Relaxed surfaces of InVO4 (C2/m)

Miller indices refer to the conventional cell with roughly a = 10.2 Å, b = 9.4 Å, c = 7.0 Å, beta = 105.1°. A slab's termination, or an adsorbate's site, needn't be the most stable one. Unless it was free, the lattice is the bulk crystal's, which may come from another functional.

A (110) slab (8 In, 32 O and 8 V atoms), relaxed in RPBE:
48
Lattice="7.141 0 0 -1.326 7.0709 0 0 0 27.0503" pbc="T T F"
O 5.426 0.372 7.452
O 2.203 5.001 7.642
O 2.394 0.73 7.746
O 4.248 3.164 7.696
O -0.062 2.564 7.846
O -0.612 5.573 7.834
In 4.388 5.375 7.957
In 2.065 2.821 8.076
V 5.544 1.911 8.21
V 0.916 6.179 8.295
O 5.3 1.705 9.873
O 1.164 6.15 9.969
O 4.511 5.528 10.056
O 1.784 3.041 10.181
V 4.862 5.421 11.698
V 1.575 2.588 11.785
In 5.055 1.721 12.034
O 0.08 1.876 12.035
O 2.852 1.342 12.072
O -0.748 5.989 12.098
In 1.371 6.212 12.12
O 4.693 3.813 12.201
O 3.618 6.556 12.53
O 1.598 4.112 12.744
O 4.836 1.736 14.306
O 1.491 6.363 14.521
O 1.742 2.035 14.849
In 3.737 6.707 14.931
O 6.354 3.972 15.016
In 1.38 4.127 15.016
O 3.583 4.506 14.978
O -1.284 6.93 14.952
V 4.859 3.26 15.265
V 1.573 0.427 15.352
O 4.65 2.807 16.869
O 1.923 0.32 16.994
O 3.944 6.769 17.082
O 1.135 4.143 17.178
V 0.891 3.937 18.84
V 4.193 6.739 18.756
In 4.369 3.027 18.974
In 2.047 0.473 19.093
O 7.046 0.275 19.216
O 6.497 3.284 19.205
O 4.041 5.118 19.305
O 4.232 0.847 19.409
O 2.186 2.684 19.354
O 1.009 5.476 19.598

A (110) slab with NH3 added as an adsorbate (3 H, 8 In, 1 N, 32 O and 8 V atoms), relaxed in RPBE with the first 34 atoms held:
52
Lattice="7.141 0 0 -1.326 7.0709 0 0 0 27.0503" pbc="T T F"
O 5.426 0.372 6.202
O 4.248 3.164 6.446
O 2.203 5.001 6.392
O 2.394 0.73 6.496
O -0.062 2.564 6.596
O -0.612 5.573 6.584
In 4.388 5.375 6.707
In 2.065 2.821 6.826
V 5.544 1.911 6.96
V 0.916 6.179 7.045
O 5.3 1.705 8.623
O 1.164 6.15 8.719
O 4.511 5.528 8.806
O 1.784 3.041 8.931
V 4.862 5.421 10.448
V 1.575 2.588 10.535
O 2.852 1.342 10.822
In 5.055 1.721 10.784
O 0.08 1.876 10.785
O -0.748 5.989 10.848
In 1.371 6.212 10.87
O 4.693 3.813 10.951
O 3.618 6.556 11.28
O 1.598 4.112 11.494
O 4.836 1.736 13.056
O 1.491 6.363 13.271
O 1.742 2.035 13.599
O 3.583 4.506 13.728
In 3.737 6.707 13.681
O -1.284 6.93 13.702
O 6.354 3.972 13.766
In 1.38 4.127 13.766
V 4.859 3.26 14.015
V 1.573 0.427 14.102
O 4.665 2.803 15.621
O 1.913 0.34 15.754
O 3.864 6.72 15.822
O 1.09 4.145 15.906
V 4.161 6.739 17.488
V 0.895 3.932 17.57
In 4.398 3.056 17.703
O 7.013 0.29 17.874
In 2.046 0.496 17.893
O 6.51 3.274 18.024
O 2.219 2.744 18.071
O 4.067 5.133 18.118
O 4.251 0.872 18.174
O 1.043 5.457 18.329
N 1.699 0.587 20.239
H 0.688 0.574 20.377
H 2.087 1.418 20.684
H 0.775 6.818 20.658
